Relaxed structures from a DFT study of N on O's site next to Zr on Si's site in SiO2 (P3221)

They can include metastable forms, forms that only their symmetry keeps from distorting, and reference structures, such as a clean host or a free molecule. Many lattices were held, and may come from another functional. Learned potentials proposed many of the starting structures, and made any amorphous part.

A supercell with the defect (1 N, 47 O, 23 Si and 1 Zr atoms, charge +2, net moment 1 μB), relaxed in r2SCAN:
72
Lattice="0 -8.5203 -5.416 0 8.5203 -5.416 9.8384 0 -5.416" pbc="T T T"
O 8.218 0.806 -14.069
O 6.424 -1.066 -13.503
O 8.982 3.122 -13.251
Si 7.327 0.105 -12.877
Si 9.278 -4.334 -12.409
O 6.341 1.163 -12.143
O 8.407 -3.074 -12.021
O 8.862 5.36 -11.986
O 8.325 -0.484 -11.744
O 5.897 3.612 -11.471
O 2.869 -0.721 -11.367
Si 8.562 -1.851 -10.936
Si 6.313 2.156 -10.86
Si 3.498 -2.065 -10.712
Si 8.594 6.335 -10.741
O 7.777 2.276 -10.23
O 3.055 2.8 -10.209
O 7.558 -5.56 -10.116
O 4.929 -1.694 -10.062
O 7.501 -2.132 -9.78
O 7.499 5.694 -9.755
O 5.292 1.682 -9.691
O 2.6 -2.7 -9.497
Si 8.611 -6.233 -9.13
Si 6.143 6.213 -9.072
Si 6.1 -2.059 -9.021
Si 8.734 1.883 -9.004
Si 3.842 2.005 -9.031
Si 1.204 -2.431 -8.742
O 3.087 0.652 -8.568
O 5.808 -3.533 -8.376
O 8.341 0.501 -8.278
O 5.463 4.981 -8.309
O 8.595 3.091 -7.904
O 4.04 -5.512 -7.841
O 1.299 -1.17 -7.759
O 6.22 -1.009 -7.8
O 3.846 2.996 -7.758
O 0.875 -3.788 -7.729
Si 2.322 -0.005 -7.301
Si 5.028 -4.3 -7.242
Si 0.047 4.279 -7.161
Si 7.314 -0.017 -7.128
Si 4.599 4.286 -7.149
O 1.79 -7.034 -6.99
O 3.799 -3.401 -6.568
O 6.55 1.288 -6.558
Zr 2.316 -5.246 -6.451
O 1.471 1.093 -6.495
O 3.599 5.357 -6.479
O 3.413 -0.716 -6.337
O 0.969 3.632 -6
O 5.568 3.731 -5.991
O 8.131 -0.753 -5.93
N 0.298 -5.154 -5.654
Si 3.762 -2.054 -5.537
Si 6.24 2.393 -5.441
Si 1.405 2.219 -5.347
O 0.192 -1.886 -4.873
O 5.19 -1.839 -4.878
O 0.144 -6.12 -4.755
O 2.852 2.361 -4.627
O 2.647 -2.508 -4.478
O 0.083 6.404 -4.411
O 5.379 1.676 -4.281
O 0.39 1.799 -4.165
Si 1.257 -2.2 -3.703
Si 3.951 1.792 -3.605
O 0.926 -3.562 -2.911
O 3.623 0.378 -2.911
O 1.365 -0.953 -2.689
Si 2.391 0.007 -1.898

A supercell with the defect (1 N, 47 O, 23 Si and 1 Zr atoms, charge +2, net moment 1 μB), relaxed in HSE06:
72
Lattice="0 -8.5203 -5.416 0 8.5203 -5.416 9.8384 0 -5.416" pbc="T T T"
O 8.232 0.819 -14.059
O 6.451 -1.059 -13.529
O 9.016 3.136 -13.271
Si 7.341 0.104 -12.882
Si 9.285 -4.338 -12.408
O 6.348 1.147 -12.141
O 8.419 -3.083 -12.008
O 8.893 5.35 -11.974
O 8.332 -0.496 -11.755
O 5.897 3.593 -11.485
O 2.861 -0.739 -11.374
Si 8.55 -1.854 -10.934
Si 6.3 2.141 -10.865
Si 3.49 -2.072 -10.703
Si 8.593 6.323 -10.74
O 7.75 2.26 -10.213
O 3.033 2.825 -10.209
O 7.553 -5.557 -10.097
O 4.897 -1.681 -10.023
O 7.464 -2.124 -9.805
O 7.469 5.685 -9.792
O 5.258 1.675 -9.718
O 2.573 -2.711 -9.51
Si 8.62 -6.227 -9.13
Si 6.138 6.222 -9.084
Si 6.088 -2.047 -9.012
Si 8.726 1.89 -9.002
Si 3.825 2.023 -9.043
Si 1.196 -2.434 -8.734
O 3.059 0.682 -8.573
O 5.806 -3.516 -8.36
O 8.356 0.513 -8.262
O 5.464 5.005 -8.301
O 8.6 3.106 -7.916
O 4.037 -5.504 -7.843
O 1.307 -1.168 -7.766
O 6.242 -1 -7.797
O 3.862 3.009 -7.771
O 0.883 -3.787 -7.712
Si 2.325 -0.003 -7.309
Si 5.028 -4.3 -7.24
Si 0.076 4.281 -7.163
Si 7.336 -0.019 -7.12
Si 4.615 4.288 -7.149
O 1.818 -7.033 -6.984
O 3.801 -3.411 -6.56
Zr 2.321 -5.247 -6.459
O 1.481 1.071 -6.472
O 6.577 1.277 -6.534
O 3.623 5.347 -6.456
O 3.431 -0.727 -6.378
O 0.993 3.616 -6.016
O 5.591 3.719 -6.011
O 8.155 -0.765 -5.937
N 0.3 -5.182 -5.67
Si 3.755 -2.051 -5.55
Si 6.249 2.39 -5.436
Si 1.406 2.209 -5.344
O 5.166 -1.83 -4.869
O 0.133 -6.128 -4.779
O 0.16 -1.884 -4.841
O 2.84 2.348 -4.606
O 2.62 -2.483 -4.512
O 0.051 6.391 -4.372
O 5.369 1.688 -4.288
O 0.373 1.813 -4.176
Si 1.254 -2.182 -3.702
Si 3.951 1.793 -3.597
O 0.955 -3.537 -2.894
O 3.645 0.383 -2.894
O 1.381 -0.93 -2.705
Si 2.406 0.009 -1.896

A supercell with the defect (1 N, 47 O, 23 Si and 1 Zr atoms, charge +2, net moment 1 μB), relaxed in PBEsol:
72
Lattice="0 -8.5203 -5.416 0 8.5203 -5.416 9.8384 0 -5.416" pbc="T T T"
O 8.202 0.789 -14.094
O 6.397 -1.077 -13.485
O 8.97 3.101 -13.232
Si 7.312 0.105 -12.88
Si 9.279 -4.35 -12.383
O 6.32 1.176 -12.157
O 8.399 -3.073 -12.025
O 8.833 5.371 -12.009
O 8.326 -0.466 -11.742
O 5.902 3.634 -11.452
O 2.86 -0.702 -11.344
Si 8.577 -1.844 -10.94
Si 6.308 2.16 -10.857
Si 3.501 -2.059 -10.709
Si 8.594 6.336 -10.738
O 7.786 2.274 -10.237
O 3.053 2.82 -10.222
O 7.579 -5.538 -10.146
O 4.957 -1.689 -10.093
O 7.539 -2.129 -9.751
O 5.288 1.671 -9.683
O 7.523 5.676 -9.723
O 2.632 -2.706 -9.468
Si 8.605 -6.238 -9.134
Si 6.143 6.203 -9.075
Si 6.111 -2.062 -9.026
Si 8.734 1.875 -8.995
Si 3.825 2.004 -9.037
Si 1.212 -2.442 -8.737
O 3.061 0.64 -8.594
O 5.821 -3.55 -8.395
O 8.347 0.477 -8.278
O 5.437 4.96 -8.337
O 8.574 3.082 -7.888
O 4.04 -5.517 -7.836
O 6.197 -1.016 -7.788
O 0.884 -3.806 -7.719
O 1.273 -1.176 -7.743
O 3.815 2.978 -7.739
Si 2.304 0 -7.303
Si 5.031 -4.296 -7.242
Si 0.036 4.281 -7.16
Si 4.575 4.285 -7.153
Si 7.303 -0.02 -7.124
O 1.807 -7.015 -7.003
O 3.785 -3.392 -6.583
O 6.531 1.301 -6.582
Zr 2.321 -5.225 -6.469
O 1.441 1.109 -6.511
O 3.566 5.368 -6.495
O 3.408 -0.692 -6.327
O 0.963 3.658 -5.98
O 5.552 3.754 -5.979
O 8.119 -0.739 -5.905
N 0.324 -5.172 -5.646
Si 3.769 -2.044 -5.538
Si 6.237 2.404 -5.449
Si 1.404 2.228 -5.344
O 0.227 -1.873 -4.903
O 5.224 -1.833 -4.913
O 0.167 -6.119 -4.738
O 2.868 2.365 -4.643
O 2.68 -2.509 -4.447
O 0.114 6.398 -4.439
O 5.404 1.671 -4.267
O 0.404 1.796 -4.142
Si 1.265 -2.2 -3.702
Si 3.957 1.784 -3.604
O 0.917 -3.577 -2.928
O 3.634 0.353 -2.919
O 1.345 -0.952 -2.673
Si 2.392 0.009 -1.895

A supercell with the defect (1 N, 47 O, 23 Si and 1 Zr atoms, charge +2, net moment 1 μB), relaxed in RPBE:
72
Lattice="0 -8.5203 -5.416 0 8.5203 -5.416 9.8384 0 -5.416" pbc="T T T"
O 8.21 0.734 -14.082
O 6.365 -1.104 -13.424
O 8.943 3.062 -13.207
Si 7.3 0.087 -12.851
Si 9.834 4.275 -12.581
Si 9.267 -4.334 -12.414
O 6.301 1.182 -12.16
O 8.39 -3.059 -12.023
O 8.786 5.382 -12.039
O 8.311 -0.453 -11.685
O 5.888 3.653 -11.444
O 2.885 -0.676 -11.319
Si 8.598 -1.847 -10.913
Si 6.314 2.175 -10.86
Si 8.623 6.37 -10.762
Si 3.544 -2.048 -10.722
O 7.811 2.313 -10.278
O 3.066 2.795 -10.2
O 7.544 -5.563 -10.103
O 5.025 -1.684 -10.143
O 7.601 -2.169 -9.689
O 5.327 1.666 -9.657
O 7.587 5.728 -9.688
O 2.69 -2.708 -9.465
Si 8.592 -6.277 -9.119
Si 6.168 6.196 -9.062
Si 6.137 -2.075 -9.026
Si 8.731 1.885 -9.018
Si 3.853 1.986 -9.014
Si 1.241 -2.434 -8.777
O 3.102 0.608 -8.579
O 5.804 -3.563 -8.407
O 5.487 4.909 -8.358
O 8.325 0.478 -8.32
O 8.548 3.09 -7.902
O 4.021 -5.524 -7.838
O 0.871 -3.805 -7.766
O 1.268 -1.174 -7.764
O 6.183 -1.023 -7.781
O 3.817 2.969 -7.718
Si 2.297 0 -7.295
Si 5.008 -4.289 -7.241
Si 4.593 4.286 -7.158
Si 7.295 -0.006 -7.141
O 1.747 -7.038 -6.976
O 3.769 -3.372 -6.572
O 1.411 1.136 -6.551
O 6.509 1.317 -6.608
O 3.584 5.402 -6.539
Zr 2.301 -5.257 -6.438
O 3.374 -0.672 -6.264
O 0.931 3.687 -5.964
O 8.146 -0.695 -5.921
O 5.546 3.77 -5.949
N 0.287 -5.157 -5.643
Si 3.776 -2.034 -5.501
Si 1.389 2.241 -5.362
Si 6.215 2.395 -5.442
O 0.276 -1.865 -4.923
O 5.254 -1.829 -4.908
O 0.144 -6.15 -4.754
O 2.863 2.389 -4.672
O 0.191 6.428 -4.53
O 2.723 -2.507 -4.368
O 5.371 1.62 -4.288
O 0.412 1.781 -4.144
Si 1.268 -2.217 -3.679
Si 3.927 1.775 -3.619
O 0.886 -3.619 -2.955
O 3.573 0.344 -2.939
O 1.296 -0.997 -2.605
Si 2.358 -0.005 -1.875
